Relaxed structures from a DFT study of a free-standing (100) film of 6 cation layers cut from antipolar orthorhombic (Pbca) ZrO2; indexed on a 10.1 × 5.3 × 5.1 Å cell, with 3 H2O taken up on each face per 27 Å² cell

They can include metastable forms, forms that only their symmetry keeps from distorting, and reference structures, such as a clean host or a free molecule. Many lattices were held, and may come from another functional. Learned potentials proposed many of the starting structures, and made any amorphous part.

A film (12 H, 30 O and 12 Zr atoms), relaxed in r2SCAN+rVV10:
54
Lattice="5.0853 0 0 0 5.2627 0 0 0 33.2" pbc="T T F"
O 3.642 4.329 7.02
H 2.711 4.588 7.032
H 3.657 3.385 7.273
H 4.8 1.514 8.293
H 2.434 1.038 8.392
O 4.009 2.019 8.549
O 1.536 0.689 8.577
H 4.188 4.684 8.569
H 1.532 2.796 8.756
O 4.381 4.628 9.544
O 1.822 3.251 9.555
Zr 3.796 2.789 10.429
Zr 1.243 5.113 10.386
O 2.553 1.238 11.343
O 0.013 1.391 11.328
O 5.078 3.91 11.805
O 2.538 3.989 11.777
Zr 3.83 0.168 12.726
Zr 1.291 2.466 12.726
O 0.658 0.663 13.673
O 3.205 1.98 13.672
O 0.659 3.29 14.489
O 3.196 4.608 14.484
Zr 3.827 2.809 15.436
Zr 1.283 5.09 15.434
O 5.069 1.259 16.372
O 2.526 1.377 16.372
O 2.549 3.891 16.826
O 0.007 4.009 16.825
Zr 3.792 0.178 17.764
Zr 1.248 2.459 17.762
O 1.879 0.66 18.714
O 4.417 1.978 18.709
O 1.87 3.288 19.525
O 4.417 4.605 19.524
Zr 3.784 2.802 20.471
Zr 1.245 5.1 20.471
O 2.537 1.28 21.42
O 5.083 1.359 21.393
O 5.061 3.878 21.871
O 2.521 4.03 21.855
Zr 3.832 0.156 22.812
Zr 1.279 2.48 22.769
O 3.25 2.018 23.643
O 0.692 0.643 23.656
H 3.542 2.479 24.438
H 0.884 0.59 24.631
O 1.062 3.254 24.648
O 3.537 4.58 24.62
H 2.638 4.237 24.808
H 0.27 3.758 24.902
H 1.411 1.898 25.92
H 2.357 0.699 26.178
O 1.426 0.956 26.18

A film (12 H, 30 O and 12 Zr atoms), relaxed in r2SCAN+rVV10:
54
Lattice="5.0853 0 0 0 5.2627 0 0 0 34.1" pbc="T T F"
H 3.692 0.048 6.978
O 3.261 4.675 7.555
H 2.509 5.176 7.974
H 3.969 2.771 8.283
H 0.597 1.107 8.739
O 1.423 0.655 9.016
O 4.263 2.18 8.99
H 4.092 4.837 9.134
H 1.554 2.808 9.199
O 1.844 3.275 9.99
O 4.295 4.707 10.084
Zr 3.792 2.782 10.873
Zr 1.233 5.108 10.862
O 2.553 1.24 11.794
O 0.021 1.402 11.793
O 0.009 3.915 12.25
O 2.549 3.976 12.243
Zr 3.834 0.166 13.178
Zr 1.3 2.467 13.187
O 0.664 0.656 14.127
O 3.21 1.972 14.13
O 0.661 3.287 14.945
O 3.201 4.604 14.937
Zr 3.831 2.807 15.891
Zr 1.288 5.089 15.888
O 5.073 1.256 16.825
O 2.53 1.375 16.827
O 2.553 3.889 17.279
O 0.01 4.007 17.28
Zr 3.796 0.175 18.217
Zr 1.252 2.457 18.214
O 1.881 0.66 19.169
O 4.422 1.977 19.16
O 1.873 3.292 19.976
O 4.418 4.608 19.978
Zr 3.783 2.797 20.918
Zr 1.248 5.098 20.927
O 2.533 1.288 21.863
O 5.073 1.349 21.855
O 5.061 3.863 22.312
O 2.529 4.024 22.311
Zr 3.849 0.156 23.244
Zr 1.289 2.482 23.233
O 0.786 0.557 24.021
O 3.236 1.988 24.116
H 3.527 2.458 24.906
H 0.989 0.428 24.972
O 0.816 3.084 25.115
O 3.656 4.609 25.09
H 4.483 4.157 25.366
H 1.109 2.492 25.822
H 2.569 0.087 26.131
O 1.816 0.586 26.55
H 1.383 5.21 27.122

A film (12 H, 30 O and 12 Zr atoms), relaxed in r2SCAN+rVV10:
54
Lattice="5.0853 0 0 0 5.2627 0 0 0 33.8" pbc="T T F"
H 4.183 4.49 7.011
O 3.503 4.29 7.66
H 3.745 3.403 8.037
H 2.094 0.372 8.549
H 4.947 1.598 8.939
O 4.171 2.152 9.148
O 1.447 0.698 9.192
H 4.14 4.817 9.295
H 1.616 2.661 9.416
O 1.857 3.265 10.136
O 4.314 4.696 10.248
Zr 3.803 2.774 11.037
Zr 1.25 5.098 11.015
O 0.037 1.387 11.945
O 2.562 1.236 11.957
O 0.008 3.896 12.416
O 2.544 3.982 12.407
Zr 3.843 0.16 13.338
Zr 1.306 2.459 13.348
O 0.673 0.65 14.288
O 3.222 1.97 14.288
O 0.673 3.28 15.109
O 3.213 4.6 15.099
Zr 1.297 5.083 16.05
Zr 3.841 2.802 16.052
O 5.082 1.251 16.987
O 2.539 1.37 16.987
O 2.562 3.884 17.44
O 0.019 4.002 17.441
Zr 3.805 0.172 18.378
Zr 1.261 2.452 18.376
O 1.891 0.653 19.327
O 4.429 1.972 19.322
O 1.882 3.281 20.139
O 4.429 4.599 20.138
Zr 3.796 2.797 21.084
Zr 1.257 5.094 21.084
O 2.549 1.274 22.033
O 0.009 1.353 22.005
O 5.074 3.872 22.483
O 2.534 4.024 22.468
Zr 3.845 0.15 23.424
Zr 1.291 2.474 23.381
O 0.705 0.636 24.267
O 3.265 2.012 24.253
H 3.557 2.47 25.05
H 0.899 0.58 25.242
O 3.549 4.574 25.231
O 1.078 3.244 25.261
H 2.652 4.224 25.416
H 0.288 3.749 25.518
H 1.435 1.878 26.536
H 2.381 0.674 26.766
O 1.451 0.934 26.789
